Relaxed structures from a DFT study of SiH3SiHSiH3 adsorbed on Si-terminated C49-TiSi2(021) (axes a < c < b)

They can include metastable forms and reference structures, such as a clean host or a free molecule. Learned potentials proposed many of the starting structures, and made any amorphous part.

A slab (H7Si63Ti30), relaxed in rev-vdW-DF2 with the first 50 atoms held:
100
Lattice="11.7086 0 0 -1.6479 11.592 0 0 0 27.5" pbc="T T F"
Si 1.822 2.099 6
Si 10.859 4.418 6
Si 8.188 6.736 6
Si 5.517 9.055 6
Si 2.845 11.373 6
Si 8.806 2.053 6.371
Si 6.135 4.371 6.371
Si 3.464 6.689 6.371
Si 0.793 9.008 6.371
Si 9.83 11.326 6.371
Ti 7.108 0.096 7.026
Ti 4.437 2.414 7.026
Ti 1.766 4.732 7.026
Ti -0.906 7.051 7.026
Ti 8.132 9.369 7.026
Ti 11.299 2.226 7.299
Ti 8.627 4.544 7.299
Ti 5.956 6.863 7.299
Ti 3.285 9.181 7.299
Ti 0.614 11.499 7.299
Si 9.6 0.269 7.954
Si 6.929 2.587 7.954
Si 4.258 4.906 7.954
Si 1.586 7.224 7.954
Si -1.085 9.543 7.954
Si 4.876 0.222 8.325
Si 2.205 2.541 8.325
Si -0.466 4.859 8.325
Si 8.571 7.177 8.325
Si 5.9 9.496 8.325
Si 0.732 0.844 9.162
Si 9.77 3.162 9.162
Si 7.098 5.481 9.162
Si 4.427 7.799 9.162
Si 1.756 10.117 9.162
Si 7.717 0.797 9.533
Si 5.045 3.115 9.533
Si 2.374 5.434 9.533
Si -0.297 7.752 9.533
Si 8.74 10.07 9.533
Ti 3.347 1.158 10.188
Ti 0.676 3.477 10.188
Ti 9.713 5.795 10.188
Ti 7.042 8.114 10.188
Ti 4.371 10.432 10.188
Ti 10.209 0.97 10.46
Ti 7.538 3.289 10.46
Ti 4.866 5.607 10.46
Ti 2.195 7.926 10.46
Ti -0.476 10.244 10.46
Si 5.846 1.337 11.133
Si 0.501 5.976 11.133
Si 9.537 8.291 11.132
Si 6.867 10.609 11.132
Si 3.177 3.661 11.154
Si 1.115 1.284 11.483
Si 10.178 3.637 11.504
Si 7.507 5.956 11.51
Si 4.84 8.27 11.51
Si 2.168 10.588 11.504
Si 8.7 1.941 12.319
Si 6.033 4.261 12.325
Si 3.369 6.573 12.325
Si 0.697 8.887 12.319
Si 9.723 11.202 12.329
Si 3.936 1.826 12.836
Si 1.254 4.154 12.836
Si 10.286 6.464 12.806
Si 7.619 8.779 12.805
Si 4.952 11.093 12.806
Ti 11.22 2.168 13.312
Ti 8.584 4.487 13.322
Ti 5.91 6.81 13.341
Ti 3.234 9.13 13.322
Ti 0.567 11.414 13.312
Ti 6.459 2.046 13.613
Ti 1.116 6.683 13.613
Ti 10.153 9.001 13.611
Ti 7.483 11.319 13.611
Ti 3.808 4.388 13.676
Si 1.987 2.289 14.263
Si 4.798 0.095 14.352
Si -0.581 4.764 14.352
Si 8.486 7.089 14.368
Si 5.824 9.399 14.368
Si 8.891 2.144 14.634
Si 6.274 4.475 14.629
Si 3.548 6.841 14.629
Si 0.871 9.104 14.634
Si 9.919 11.429 14.644
H 3.799 4.382 15.678
Si 2.828 3.259 16.196
H 5.648 2.055 17.194
H 1.241 5.877 17.206
H 3.809 0.459 17.44
H -0.089 3.834 17.426
Si 4.207 1.894 17.546
Si 1.277 4.425 17.546
H 4 2.34 18.96
H 1.739 4.269 18.962

A slab (H7Si63Ti30), relaxed in rev-vdW-DF2 with the first 50 atoms held:
100
Lattice="11.7086 0 0 -1.6479 11.592 0 0 0 27.5" pbc="T T F"
Si 1.822 2.099 6
Si 10.859 4.418 6
Si 8.188 6.736 6
Si 5.517 9.055 6
Si 2.845 11.373 6
Si 8.806 2.053 6.371
Si 6.135 4.371 6.371
Si 3.464 6.689 6.371
Si 0.793 9.008 6.371
Si 9.83 11.326 6.371
Ti 7.108 0.096 7.026
Ti 4.437 2.414 7.026
Ti 1.766 4.732 7.026
Ti -0.906 7.051 7.026
Ti 8.132 9.369 7.026
Ti 11.299 2.226 7.299
Ti 8.627 4.544 7.299
Ti 5.956 6.863 7.299
Ti 3.285 9.181 7.299
Ti 0.614 11.499 7.299
Si 9.6 0.269 7.954
Si 6.929 2.587 7.954
Si 4.258 4.906 7.954
Si 1.586 7.224 7.954
Si -1.085 9.543 7.954
Si 4.876 0.222 8.325
Si 2.205 2.541 8.325
Si -0.466 4.859 8.325
Si 8.571 7.177 8.325
Si 5.9 9.496 8.325
Si 0.732 0.844 9.162
Si 9.77 3.162 9.162
Si 7.098 5.481 9.162
Si 4.427 7.799 9.162
Si 1.756 10.117 9.162
Si 7.717 0.797 9.533
Si 5.045 3.115 9.533
Si 2.374 5.434 9.533
Si -0.297 7.752 9.533
Si 8.74 10.07 9.533
Ti 3.347 1.158 10.188
Ti 0.676 3.477 10.188
Ti 9.713 5.795 10.188
Ti 7.042 8.114 10.188
Ti 4.371 10.432 10.188
Ti 10.209 0.97 10.46
Ti 7.538 3.289 10.46
Ti 4.866 5.607 10.46
Ti 2.195 7.926 10.46
Ti -0.476 10.244 10.46
Si 5.843 1.349 11.141
Si 3.173 3.655 11.137
Si 0.5 5.972 11.133
Si 9.539 8.292 11.134
Si 6.873 10.606 11.138
Si 1.128 1.308 11.504
Si 10.178 3.629 11.508
Si 7.511 5.953 11.503
Si 4.838 8.26 11.498
Si 2.136 10.56 11.478
Si 8.707 1.93 12.331
Si 6.042 4.258 12.325
Si 3.366 6.563 12.313
Si 0.686 8.884 12.323
Si 9.696 11.208 12.335
Si 3.929 1.836 12.844
Si 1.251 4.142 12.811
Si 10.295 6.463 12.806
Si 7.63 8.781 12.825
Si 4.949 11.118 12.781
Ti 11.257 2.162 13.339
Ti 8.582 4.507 13.328
Ti 5.913 6.807 13.325
Ti 3.236 9.092 13.298
Ti 0.544 11.447 13.32
Ti 3.793 4.366 13.612
Ti 1.12 6.684 13.607
Ti 10.17 9.006 13.616
Ti 6.486 2.08 13.653
Ti 7.449 11.327 13.692
Si 5.729 9.324 14.269
Si 3.017 11.535 14.255
Si 2.113 2.458 14.373
Si -0.546 4.779 14.373
Si 8.506 7.087 14.372
Si 8.974 2.236 14.628
Si 6.227 4.523 14.633
Si 3.538 6.774 14.629
Si 0.896 9.11 14.639
Si 9.937 11.446 14.641
H 7.806 11.168 15.524
H 6.348 2.12 15.62
Si 5.934 0.655 16.044
Si 6.425 11.273 16.359
H 6.415 10.011 17.168
H 8.634 0.759 17.27
H 3.652 2.176 17.651
Si 4.666 1.128 17.968
H 2.334 11.463 18.395
H 5.557 1.6 19.068

A slab (H7Si63Ti30), relaxed in rev-vdW-DF2 with the first 50 atoms held:
100
Lattice="11.7086 0 0 -1.6479 11.592 0 0 0 27.5" pbc="T T F"
Si 1.822 2.099 6
Si 10.859 4.418 6
Si 8.188 6.736 6
Si 5.517 9.055 6
Si 2.845 11.373 6
Si 8.806 2.053 6.371
Si 6.135 4.371 6.371
Si 3.464 6.689 6.371
Si 0.793 9.008 6.371
Si 9.83 11.326 6.371
Ti 7.108 0.096 7.026
Ti 4.437 2.414 7.026
Ti 1.766 4.732 7.026
Ti -0.906 7.051 7.026
Ti 8.132 9.369 7.026
Ti 11.299 2.226 7.299
Ti 8.627 4.544 7.299
Ti 5.956 6.863 7.299
Ti 3.285 9.181 7.299
Ti 0.614 11.499 7.299
Si 9.6 0.269 7.954
Si 6.929 2.587 7.954
Si 4.258 4.906 7.954
Si 1.586 7.224 7.954
Si -1.085 9.543 7.954
Si 4.876 0.222 8.325
Si 2.205 2.541 8.325
Si -0.466 4.859 8.325
Si 8.571 7.177 8.325
Si 5.9 9.496 8.325
Si 0.732 0.844 9.162
Si 9.77 3.162 9.162
Si 7.098 5.481 9.162
Si 4.427 7.799 9.162
Si 1.756 10.117 9.162
Si 7.717 0.797 9.533
Si 5.045 3.115 9.533
Si 2.374 5.434 9.533
Si -0.297 7.752 9.533
Si 8.74 10.07 9.533
Ti 3.347 1.158 10.188
Ti 0.676 3.477 10.188
Ti 9.713 5.795 10.188
Ti 7.042 8.114 10.188
Ti 4.371 10.432 10.188
Ti 10.209 0.97 10.46
Ti 7.538 3.289 10.46
Ti 4.866 5.607 10.46
Ti 2.195 7.926 10.46
Ti -0.476 10.244 10.46
Si 5.849 1.332 11.138
Si 3.172 3.668 11.141
Si 0.502 5.973 11.137
Si 9.537 8.29 11.133
Si 6.868 10.61 11.134
Si 1.113 1.286 11.478
Si 10.165 3.626 11.504
Si 7.506 5.947 11.508
Si 4.84 8.271 11.503
Si 2.167 10.579 11.498
Si 8.673 1.934 12.335
Si 6.036 4.248 12.331
Si 3.371 6.576 12.325
Si 0.695 8.882 12.313
Si 9.723 11.203 12.324
Si 3.925 1.845 12.78
Si 1.258 4.155 12.844
Si 10.289 6.461 12.812
Si 7.624 8.781 12.806
Si 4.959 11.1 12.824
Ti 11.23 2.173 13.321
Ti 8.586 4.481 13.339
Ti 5.911 6.825 13.329
Ti 3.243 9.126 13.325
Ti 0.565 11.411 13.298
Ti 1.121 6.684 13.612
Ti 10.157 9.002 13.607
Ti 7.499 11.325 13.615
Ti 6.425 2.053 13.691
Ti 3.815 4.398 13.652
Si 4.706 0.051 14.268
Si 1.995 2.261 14.255
Si -0.558 4.776 14.373
Si 8.491 7.098 14.373
Si 5.834 9.406 14.371
Si 8.914 2.173 14.64
Si 6.302 4.553 14.628
Si 3.556 6.841 14.633
Si 0.867 9.093 14.629
Si 9.933 11.429 14.64
H 6.783 1.891 15.522
H 3.677 4.439 15.621
Si 3.262 2.974 16.045
Si 5.402 2 16.356
H 5.387 0.739 17.167
H 5.964 3.077 17.268
H 0.93 4.442 17.627
Si 1.99 3.448 17.966
H 1.362 2.175 18.429
H 2.866 3.987 19.048

A slab (H7Si63Ti30), relaxed in rev-vdW-DF2 with the first 50 atoms held:
100
Lattice="11.7086 0 0 -1.6479 11.592 0 0 0 27.5" pbc="T T F"
Si 1.822 2.099 6
Si 10.859 4.418 6
Si 8.188 6.736 6
Si 5.517 9.055 6
Si 2.845 11.373 6
Si 8.806 2.053 6.371
Si 6.135 4.371 6.371
Si 3.464 6.689 6.371
Si 0.793 9.008 6.371
Si 9.83 11.326 6.371
Ti 7.108 0.096 7.026
Ti 4.437 2.414 7.026
Ti 1.766 4.732 7.026
Ti -0.906 7.051 7.026
Ti 8.132 9.369 7.026
Ti 11.299 2.226 7.299
Ti 8.627 4.544 7.299
Ti 5.956 6.863 7.299
Ti 3.285 9.181 7.299
Ti 0.614 11.499 7.299
Si 9.6 0.269 7.954
Si 6.929 2.587 7.954
Si 4.258 4.906 7.954
Si 1.586 7.224 7.954
Si -1.085 9.543 7.954
Si 4.876 0.222 8.325
Si 2.205 2.541 8.325
Si -0.466 4.859 8.325
Si 8.571 7.177 8.325
Si 5.9 9.496 8.325
Si 0.732 0.844 9.162
Si 9.77 3.162 9.162
Si 7.098 5.481 9.162
Si 4.427 7.799 9.162
Si 1.756 10.117 9.162
Si 7.717 0.797 9.533
Si 5.045 3.115 9.533
Si 2.374 5.434 9.533
Si -0.297 7.752 9.533
Si 8.74 10.07 9.533
Ti 3.347 1.158 10.188
Ti 0.676 3.477 10.188
Ti 9.713 5.795 10.188
Ti 7.042 8.114 10.188
Ti 4.371 10.432 10.188
Ti 10.209 0.97 10.46
Ti 7.538 3.289 10.46
Ti 4.866 5.607 10.46
Ti 2.195 7.926 10.46
Ti -0.476 10.244 10.46
Si 5.843 1.349 11.141
Si 3.173 3.655 11.137
Si 0.5 5.971 11.133
Si 9.539 8.292 11.134
Si 6.873 10.606 11.138
Si 1.128 1.308 11.504
Si 10.178 3.629 11.508
Si 7.511 5.953 11.503
Si 4.838 8.26 11.498
Si 2.136 10.56 11.478
Si 8.707 1.93 12.331
Si 6.042 4.258 12.325
Si 3.366 6.563 12.313
Si 0.686 8.884 12.324
Si 9.697 11.208 12.335
Si 3.929 1.837 12.843
Si 1.251 4.142 12.812
Si 10.295 6.463 12.806
Si 7.63 8.781 12.824
Si 4.949 11.119 12.78
Ti 11.257 2.163 13.339
Ti 8.582 4.506 13.328
Ti 5.914 6.807 13.325
Ti 3.237 9.093 13.298
Ti 0.545 11.447 13.321
Ti 3.793 4.366 13.612
Ti 1.12 6.684 13.607
Ti 10.17 9.007 13.615
Ti 6.486 2.08 13.652
Ti 7.449 11.327 13.691
Si 5.729 9.325 14.268
Si 3.019 11.535 14.255
Si 2.114 2.457 14.373
Si -0.547 4.78 14.373
Si 8.506 7.088 14.371
Si 8.974 2.235 14.628
Si 6.228 4.523 14.633
Si 3.538 6.775 14.629
Si 0.896 9.11 14.64
Si 9.938 11.447 14.64
H 7.807 11.165 15.522
H 6.348 2.122 15.62
Si 5.933 0.656 16.045
Si 6.426 11.275 16.356
H 6.412 10.015 17.168
H 8.636 0.761 17.267
H 3.607 2.131 17.63
Si 4.663 1.131 17.966
H 2.381 11.453 18.427
H 5.541 1.665 19.049
